Relaxed structures: amorphous Si75Al19B6 oxide

A learned potential made each cell by melting and quenching, and DFT then relaxed it at 0 K.

A cell of the glass, with its volume free (Al7B3O67Si26), relaxed in r2SCAN+rVV10:
103
Lattice="11.3576 0 0 0 11.3576 0 0 0 11.3576" pbc="T T T"
Si 1.095 6.888 0.181
O 1.427 5.178 0.354
Si 0.635 0.524 0.535
O 3.032 3.114 0.459
Si 3.094 4.717 0.614
O 2.369 0.6 0.696
O 0.213 2.036 0.75
O 10.241 4.312 0.802
B 8.104 0.663 0.915
Si 8.837 5.006 0.902
Si 5.762 8.383 1.006
Al 0.407 3.706 1.111
O 9.107 6.521 1.347
O 5.611 10.009 1.279
O 8.903 10.932 1.272
O 1.651 7.595 1.48
O 4.463 7.642 1.516
O 0.508 10.801 1.716
O 7.86 1.637 1.872
O 7.019 7.912 1.89
O 7.924 4.31 2.062
O 3.309 5.066 2.17
Si 8.513 7.553 2.394
Al 3.056 8.038 2.392
O 9.38 8.906 2.416
B 8.94 10.207 2.416
Al 2.078 11.109 2.419
O 5.664 3.069 2.497
O 4.417 0.8 2.569
Si 7.298 2.944 2.599
O 3.357 9.874 2.584
Si 4.88 10.602 2.594
O 1.263 3.723 2.665
B 2.557 4.393 3.16
Si 4.611 2.214 3.375
O 3.228 3.043 3.624
O 8.443 10.718 3.593
O 1.889 0.736 3.756
Al 1.507 2.36 3.869
O 8.522 6.829 3.858
O 5.833 10.364 3.877
O 2.909 7.658 4.047
O 7.615 2.761 4.191
O 2.29 5.084 4.356
O 9.799 4.572 4.748
Si 7.268 10.567 4.659
O 5.213 1.905 4.836
O 0.262 2.623 5.005
Si 2.284 6.561 4.985
Si 8.815 5.851 5.083
Si 6.751 2.03 5.356
O 0.76 6.928 5.435
O 7.294 0.533 5.594
O 7.481 9.259 5.628
Si 10.623 3.584 5.719
O 7.43 5.332 5.711
O 5.484 7.57 6.116
O 9.665 6.569 6.278
O 3.083 6.507 6.422
Si 11.219 6.397 6.647
Si 6.3 8.87 6.648
O 6.766 2.943 6.681
O 0.271 4.665 6.709
O 5.326 10.154 6.717
O 9.736 2.872 6.862
Si 6.754 4.535 6.945
Si 4.583 6.539 6.946
O 5.211 5.071 7.02
O 2.088 2.656 7.299
O 3.725 0.567 7.626
O 1.214 0.2 8.016
Si 1.249 3.883 7.961
Si 2.397 1.278 8.146
O 0.179 6.87 8.095
Si 4.943 10.973 8.075
O 6.65 8.454 8.203
O 7.49 4.889 8.326
Si 10.034 2.4 8.414
O 10.129 0.786 8.488
O 2.196 4.947 8.639
O 4.43 7.085 8.592
O 6.126 0.445 8.704
O 0.076 3.178 8.834
O 11.089 9.504 8.785
Si 11.3 11.084 8.912
O 4.497 9.724 9.108
Si 5.413 8.399 9.263
O 8.913 2.954 9.389
Al 0.192 7.964 9.402
Al 3.078 6.166 9.491
O 2.549 1.738 9.694
Si 7.662 3.959 9.665
O 6.37 3.081 9.933
O 1.941 7.367 10.128
Al 6.262 1.359 10.182
O 0.258 11.33 10.467
O 5.904 8.108 10.748
O 8.032 4.973 10.862
O 3.896 5.501 10.859
O 11.027 7.296 10.942
O 7.607 0.721 11.051
O 4.768 1.156 11.069
Si 3.288 1.651 11.132

A cell of the glass, with its volume free (Al7BO66Si27), relaxed in r2SCAN+rVV10:
101
Lattice="11.3938 0 0 0 11.3938 0 0 0 11.3938" pbc="T T T"
Si 0.464 1.184 0.147
Al 8.07 6.878 0.141
O 0.92 6.961 0.208
O 8.643 10.772 0.258
O 5.688 1.859 0.534
Si 2.798 10.676 0.522
O 8.232 2.913 0.733
O 3.625 6.967 0.715
O 1.373 11.365 0.709
Si 9.274 4.139 1.063
O 6.14 10.014 1.123
O 8.088 8.239 1.167
Si 7.798 9.796 1.242
O 10.958 1.677 1.364
O 8.198 5.452 1.379
Si 6.846 2.432 1.492
O 3.597 10.58 1.932
O 5.903 6.299 2.032
Si 4.407 6.893 2.132
O 6.341 3.762 2.27
Si 5.006 9.884 2.274
O 10.092 3.803 2.417
O 7.13 1.327 2.629
Si 6.965 5.216 2.563
O 4.641 8.383 2.733
Si 10.878 2.394 2.78
O 8.102 10.294 2.764
O 3.501 5.947 3.054
O 1.019 2.683 3.325
Si 7.207 11.391 3.514
O 5.609 10.712 3.592
O 10.171 1.493 3.869
O 7.586 5.347 4.018
Si 2.849 5.92 4.526
O 1.892 4.632 4.724
Si 1.505 3.097 4.797
O 1.972 7.228 4.763
O 7.65 0.194 5.005
O 9.092 3.518 5.262
Al 4.737 10.765 5.323
O 4.757 1.095 5.363
Al 10.013 2.117 5.481
Si 7.966 4.613 5.485
O 2.661 2.249 5.642
O 4.096 5.765 5.551
O 10.574 7.247 5.591
Al 0.74 7.83 5.738
O 8.058 8.108 5.659
O 3.148 10.276 5.76
O 0.336 2.648 5.911
B 4.125 2.047 6.037
O 5.786 9.602 6.007
O 6.64 4.036 6.116
Si 9.198 7.206 6.407
O 8.616 5.722 6.486
Si 8.143 0.208 6.558
O 9.584 0.894 6.616
Si 7.061 8.927 6.645
O 1.052 9.056 6.832
Si 2.167 10.202 7.033
Al 1.498 1.875 7.092
O 4.458 2.762 7.091
Si 4.001 5.992 7.142
O 8.051 10.116 7.208
O 1.484 0.218 7.343
O 7.01 1.074 7.303
O 3.952 7.6 7.398
Al 5.836 3.749 7.612
O 2.434 5.608 7.56
O 6.624 7.821 7.78
O 9.461 7.778 7.934
O 5.053 5.263 8.063
O 2.98 9.773 8.434
O 1.744 2.814 8.47
Si 3.686 8.387 8.756
Si 7.056 1.477 8.867
O 6.805 3.057 8.913
Si 1.868 5.774 9.045
O 0.308 6.012 9.12
Si 9.218 8.487 9.347
Si 6.467 7.845 9.395
O 8.421 0.834 9.486
O 5.807 0.719 9.588
O 2.641 7.274 9.646
O 9.983 9.882 9.557
O 4.984 8.465 9.707
O 7.685 8.882 9.772
Si 2.372 3.061 9.912
O 3.896 2.57 10.129
O 2.388 4.69 10.121
Si 9.415 11.244 10.285
O 6.813 6.6 10.361
O 10.791 0.681 10.459
O 9.578 7.298 10.511
Si 4.796 1.338 10.663
Al 10.995 6.2 10.695
O 3.759 0.136 10.97
O 1.418 2.373 11.027
O 10.178 4.791 11.322
Si 2.356 7.586 11.333
O 2.505 9.183 11.355
